Relaxed surfaces of Co2FeSn (Fm-3m)

Miller indices refer to the conventional cell with roughly a = 6.0 Å. A slab's termination, or an adsorbate's site, needn't be the most stable one. Unless it was free, the lattice is the bulk crystal's, which may come from another functional.

A (110) slab with OH added as an adsorbate (16 Co, 8 Fe, 1 H, 1 O and 8 Sn atoms, net moment 44.8 μB), relaxed in RPBE with the first 16 atoms held:
34
Lattice="4.2827 6.0567 0 -4.2827 6.0567 0 0 0 20.7041" pbc="T T F"
Sn 0 3.028 5.556
Sn 0 9.085 5.556
Fe 0 0 6.034
Fe 0 6.057 6.034
Co -2.141 4.525 6.066
Co 2.141 4.525 6.066
Co -2.141 7.588 6.066
Co 2.141 7.588 6.066
Co 0 1.56 7.942
Co 0 4.497 7.942
Co 0 7.617 7.942
Co 0 10.553 7.942
Fe -2.141 3.028 8.01
Fe 2.141 3.028 8.01
Sn -2.141 6.057 8.118
Sn 2.141 6.057 8.118
Sn 0.004 3.028 10.074
Sn -0.013 9.085 10.076
Fe -0.004 6.074 10.201
Fe -0.004 12.096 10.201
Co -2.155 4.586 10.265
Co 2.137 4.589 10.284
Co -2.146 7.524 10.284
Co 2.127 7.527 10.265
Co 0.006 1.508 12.148
Co 0.006 4.549 12.148
Fe -2.058 3.028 12.163
Fe 2.028 3.028 12.247
Co 0.014 7.597 12.181
Co 0.014 10.574 12.181
Sn -2.148 6.015 12.621
Sn 2.135 6.098 12.621
O -0.626 9.085 13.497
H -0.626 9.085 14.467

A (110) slab with OH added as an adsorbate (16 Co, 8 Fe, 1 H, 1 O and 8 Sn atoms, net moment 44.8 μB), relaxed in RPBE with the first 16 atoms held:
34
Lattice="4.2827 6.0567 0 -4.2827 6.0567 0 0 0 20.7041" pbc="T T F"
Sn 0 3.028 5.556
Sn 0 9.085 5.556
Fe 0 0 6.034
Fe 0 6.057 6.034
Co -2.141 4.525 6.066
Co 2.141 4.525 6.066
Co -2.141 7.588 6.066
Co 2.141 7.588 6.066
Co 0 1.56 7.942
Co 0 4.497 7.942
Co 0 7.617 7.942
Co 0 10.553 7.942
Fe -2.141 3.028 8.01
Fe 2.141 3.028 8.01
Sn -2.141 6.057 8.118
Sn 2.141 6.057 8.118
Sn 0 3.028 10.071
Sn 0 9.085 10.07
Fe 0 0 10.195
Fe 0 6.057 10.195
Co -2.133 4.587 10.279
Co 2.133 4.587 10.279
Co -2.149 7.527 10.279
Co 2.149 7.527 10.279
Co 0 1.479 12.147
Co 0 4.578 12.147
Co 0 7.59 12.15
Co 0 10.58 12.15
Fe -2.094 9.085 12.22
Fe 2.094 9.085 12.22
Sn -2.141 6.057 12.626
Sn 2.141 6.057 12.626
O 0 3.029 13.473
H 0 3.027 14.443

A (110) slab with OH added as an adsorbate (16 Co, 8 Fe, 1 H, 1 O and 8 Sn atoms, net moment 44.6 μB), relaxed in RPBE with the first 16 atoms held:
34
Lattice="4.2827 6.0567 0 -4.2827 6.0567 0 0 0 20.7041" pbc="T T F"
Sn 0 3.028 5.556
Sn 0 9.085 5.556
Fe 0 0 6.034
Fe 0 6.057 6.034
Co -2.141 4.525 6.066
Co 2.141 4.525 6.066
Co -2.141 7.588 6.066
Co 2.141 7.588 6.066
Co 0 1.56 7.942
Co 0 4.497 7.942
Co 0 7.617 7.942
Co 0 10.553 7.942
Fe -2.141 3.028 8.01
Fe 2.141 3.028 8.01
Sn -2.141 6.057 8.118
Sn 2.141 6.057 8.118
Sn -0.025 3.009 10.087
Sn 0.01 9.078 10.085
Fe -0.006 0.016 10.22
Co 2.132 4.556 10.231
Fe -0.009 6.055 10.163
Co -2.159 4.587 10.274
Co -2.164 7.523 10.268
Co 2.135 7.519 10.293
Co -0.028 4.608 12.071
Co 0.004 7.547 12.139
Co 0.002 1.573 12.245
Fe -2.104 9.076 12.152
Co 0.006 10.589 12.156
Fe 2.09 9.121 12.292
Sn 2.13 5.971 12.579
Sn -2.169 6.093 12.636
O -0.948 2.543 13.774
H -0.413 3.209 14.241

A (110) slab with CO added as an adsorbate (1 C, 16 Co, 8 Fe, 1 O and 8 Sn atoms, net moment 43.7 μB), relaxed in RPBE with the first 16 atoms held:
34
Lattice="4.2827 6.0567 0 -4.2827 6.0567 0 0 0 20.7041" pbc="T T F"
Sn 0 3.028 5.556
Sn 0 9.085 5.556
Fe 0 0 6.034
Fe 0 6.057 6.034
Co -2.141 4.525 6.066
Co 2.141 4.525 6.066
Co -2.141 7.588 6.066
Co 2.141 7.588 6.066
Co 0 1.56 7.942
Co 0 4.497 7.942
Co 0 7.617 7.942
Co 0 10.553 7.942
Fe -2.141 3.028 8.01
Fe 2.141 3.028 8.01
Sn -2.141 6.057 8.118
Sn 2.141 6.057 8.118
Sn 0 3.029 10.063
Sn 0 9.085 10.09
Fe 0 0.003 10.193
Fe 0 6.054 10.196
Co -2.135 4.588 10.273
Co 2.135 4.588 10.273
Co -2.148 7.526 10.273
Co 2.148 7.526 10.273
Co 0 1.655 12.222
Co 0 4.395 12.225
Co 0 7.556 12.151
Fe -2.094 9.087 12.22
Fe 2.094 9.087 12.22
Co 0 10.618 12.151
Sn -2.14 6.055 12.616
Sn 2.14 6.055 12.616
C 0 3.02 13.593
O 0 3.017 14.788

A (110) slab (16 Co, 8 Fe and 8 Sn atoms, net moment 44.2 μB), relaxed in RPBE with the first 16 atoms held:
32
Lattice="4.2827 6.0567 0 -4.2827 6.0567 0 0 0 20.7041" pbc="T T F"
Sn 0 3.028 5.556
Sn 0 9.085 5.556
Fe 0 0 6.034
Fe 0 6.057 6.034
Co -2.141 4.525 6.066
Co 2.141 4.525 6.066
Co -2.141 7.588 6.066
Co 2.141 7.588 6.066
Co 0 1.56 7.942
Co 0 4.497 7.942
Co 0 7.617 7.942
Co 0 10.553 7.942
Fe -2.141 3.028 8.01
Fe 2.141 3.028 8.01
Sn -2.141 6.057 8.118
Sn 2.141 6.057 8.118
Sn 0 3.028 10.084
Sn 0 9.085 10.089
Fe 0 0.002 10.202
Fe 0 6.055 10.202
Co -2.142 4.594 10.269
Co 2.142 4.594 10.269
Co -2.141 7.52 10.269
Co 2.141 7.52 10.269
Co 0 7.557 12.148
Co 0 10.614 12.148
Co 0 1.513 12.155
Fe -2.141 3.029 12.171
Fe 2.141 3.029 12.171
Co 0 4.543 12.155
Sn -2.141 6.057 12.651
Sn 2.141 6.057 12.651
